Relaxed structures: CoAl(110) on Ta-ended TaN(10−12) (tungsten carbide structure)

The metal film is strained to fit the substrate, and the learned potential PET-MAD placed it. DFT then relaxed the substrate's upper half and the film's two nearest planes, with the rest of the film rigid.

The substrate's slab alone (28 N and 28 Ta atoms), relaxed in r2SCAN+rVV10:
56
Lattice="-5.2145 2.6183 0 -5.2588 -10.4732 0 0 0 27.3071" pbc="T T F"
N -5.092 -8.918 5.5
N -3.777 -6.3 5.5
N -2.462 -3.681 5.5
N -1.148 -1.063 5.5
Ta -5.295 -7.176 6.269
Ta -3.981 -4.558 6.269
Ta -2.666 -1.94 6.269
Ta -1.351 0.678 6.269
N -7.166 -6.237 6.782
N -5.852 -3.619 6.782
N -4.537 -1 6.782
N -3.222 1.618 6.782
Ta -9.085 -6.913 7.394
Ta -7.77 -4.294 7.394
Ta -6.456 -1.676 7.394
Ta -5.141 0.942 7.394
N -5.872 -8.526 8.01
N -4.557 -5.907 8.01
N -3.243 -3.289 8.01
N -1.928 -0.671 8.01
Ta -6.497 -6.573 8.775
Ta -5.182 -3.955 8.775
Ta -3.867 -1.337 8.775
Ta -2.553 1.282 8.775
N -8.435 -5.6 9.154
N -7.12 -2.982 9.154
N -5.805 -0.364 9.154
N -4.491 2.255 9.154
Ta -5.164 -8.881 9.999
Ta -3.85 -6.263 9.999
Ta -2.535 -3.645 9.999
Ta -1.22 -1.027 9.999
N -7.108 -7.905 10.458
N -5.793 -5.287 10.458
N -4.478 -2.669 10.458
N -3.164 -0.051 10.458
Ta -7.742 -5.948 11.258
Ta -6.427 -3.33 11.258
Ta -5.112 -0.711 11.258
Ta -3.798 1.907 11.258
N -4.473 -7.59 11.678
N -3.159 -4.971 11.678
N -1.844 -2.353 11.678
N -0.529 0.265 11.678
Ta -6.433 -8.244 12.566
Ta -5.119 -5.626 12.566
Ta -3.804 -3.008 12.566
Ta -2.489 -0.389 12.566
N -8.401 -7.256 12.856
N -7.086 -4.638 12.856
N -5.772 -2.019 12.856
N -4.457 0.599 12.856
Ta -9.053 -5.292 13.656
Ta -7.739 -2.673 13.656
Ta -6.424 -0.055 13.656
Ta -5.109 2.563 13.656

The strained film alone (24 Al and 24 Co atoms), relaxed in r2SCAN+rVV10:
48
Lattice="-5.2145 2.6183 0 -5.2588 -10.4732 0 0 0 27.3071" pbc="T T F"
Al -4.267 -7.93 15.873
Al -6.875 -6.621 15.873
Al -2.514 -4.439 15.873
Al -5.122 -3.13 15.873
Al -0.761 -0.948 15.873
Al -3.369 0.361 15.873
Co -6.447 -9.022 16.021
Co -9.054 -7.713 16.021
Co -4.694 -5.531 16.021
Co -7.301 -4.222 16.021
Co -2.941 -2.04 16.021
Co -5.548 -0.731 16.021
Al -5.146 -9.679 17.91
Al -7.753 -8.37 17.91
Al -3.393 -6.188 17.91
Al -6 -4.879 17.91
Al -1.64 -2.697 17.91
Al -4.248 -1.388 17.91
Co -5.572 -7.279 17.953
Co -8.18 -5.97 17.953
Co -3.819 -3.788 17.953
Co -6.427 -2.479 17.953
Co -2.067 -0.297 17.953
Co -4.674 1.012 17.953
Co -6.448 -9.024 19.894
Al -4.268 -7.933 19.894
Co -9.056 -7.715 19.894
Al -6.876 -6.624 19.894
Co -4.695 -5.533 19.894
Al -2.515 -4.442 19.894
Co -7.303 -4.224 19.894
Al -5.123 -3.133 19.894
Co -2.943 -2.042 19.894
Al -0.762 -0.951 19.894
Co -5.55 -0.733 19.894
Al -3.37 0.358 19.894
Al -5.145 -9.679 21.887
Al -7.752 -8.37 21.887
Co -5.572 -7.279 21.887
Al -3.392 -6.188 21.887
Co -8.179 -5.97 21.887
Al -5.999 -4.879 21.887
Co -3.819 -3.788 21.887
Al -1.639 -2.697 21.887
Co -6.426 -2.479 21.887
Al -4.246 -1.388 21.887
Co -2.066 -0.297 21.887
Co -4.673 1.012 21.887
